Relaxed surfaces of Ti3Cu2O (P4132)

Miller indices refer to the conventional cell with roughly a = 6.7 Å. A slab's termination, or an adsorbate's site, needn't be the most stable one. Unless it was free, the lattice is the bulk crystal's, which may come from another functional.

A (211) slab (32 Cu, 16 O and 48 Ti atoms, net moment 2 μB), relaxed in r2SCAN with the first 38 atoms held:
96
Lattice="9.4827 0 0 -0.005 11.6158 0 0 0 25.3659" pbc="T T F"
Ti 3.558 2.057 10.72
Ti 9.11 5.934 10.698
Cu 1.699 4.126 10.867
Ti 7.484 11.112 11.143
O 8.299 1.428 11.16
Cu 2.374 6.483 11.253
Ti 6.312 2.053 11.391
Cu 0.67 10.351 11.454
O 4.742 3.369 11.842
Cu 4.738 6.901 11.844
Ti 3.131 9.183 11.84
O 7.113 9.172 11.846
Cu 4.737 11.45 11.846
Ti 8.724 3.36 11.851
Cu 0.673 8 12.232
Ti 6.314 4.679 12.3
Cu 2.377 0.251 12.438
O 8.299 5.302 12.525
Ti 7.486 7.231 12.544
Cu 1.702 2.605 12.822
Ti 9.113 0.8 12.983
Ti 3.558 4.676 12.97
Ti 0.804 5.31 13.19
Ti 5.54 9.164 13.234
Ti 4.371 2.057 13.434
Ti 8.297 9.796 13.456
Cu 6.442 0.249 13.603
Ti 2.745 7.234 13.879
O 3.555 9.167 13.896
Cu 7.117 2.606 13.989
Ti 1.568 9.791 14.127
Cu 5.414 6.474 14.19
Cu 0 3.024 14.58
O 2.374 5.294 14.582
Ti 7.874 5.306 14.576
Cu -0.002 7.573 14.582
O -0.002 11.107 14.578
Ti 3.98 11.098 14.587
Cu 1.835 10.281 7.509
Ti 8.979 8.785 7.616
Ti 3.779 0.914 7.715
Ti 0.929 1.142 7.81
Ti 5.434 5.074 7.856
Ti 4.376 9.712 7.967
Ti 8.138 6.002 8.216
Cu 6.397 7.973 8.178
O 3.486 5.349 8.307
Ti 2.661 3.376 8.461
Cu 7.066 10.372 8.591
Cu 5.348 2.665 8.802
Ti 1.637 5.923 8.763
Cu 0.027 3.724 9.031
O 0.052 7.254 9.004
Ti 7.782 1.665 9.125
Cu 9.44 10.81 9.116
O 2.394 1.422 9.171
Ti 3.979 7.244 9.189
Cu 5.437 0.272 9.515
Ti 1.536 8.543 9.556
Cu 7.121 4.12 9.71
O 3.521 9.176 9.789
Ti 2.77 11.106 9.836
Cu 6.409 6.457 10.103
Ti 4.313 4.684 10.232
Ti 8.295 8.527 10.205
Ti 5.525 9.187 10.439
Ti 0.784 1.45 10.491
Ti 1.599 0.821 14.971
Cu 5.467 4.136 14.964
Cu 7.095 8.005 15.107
O 3.59 1.41 15.241
Ti 2.791 3.349 15.303
Ti 8.188 0.72 15.537
Cu 6.43 10.32 15.498
Ti 4.16 8.565 15.829
Ti 5.528 1.595 16.045
Ti 0.752 5.261 16.024
Ti 3.555 5.942 16.21
Cu 1.635 7.944 16.281
Ti 9.17 9.869 16.313
Ti 7.74 3.389 16.596
Cu 2.365 10.332 16.671
Cu 0.793 2.556 16.805
O 8.231 5.367 16.754
Ti 6.246 5.983 16.764
O 7.199 1.521 17.146
Ti 8.603 7.327 17.1
Cu 4.762 3.733 17.238
O 4.823 7.267 17.214
Cu 4.788 10.814 17.18
Ti 3.129 1.181 17.251
Cu 0.642 0.289 17.486
Ti 6.256 8.619 17.608
Cu 2.443 4.008 17.716
Ti 7.361 11.287 17.836
O 8.086 9.242 17.867
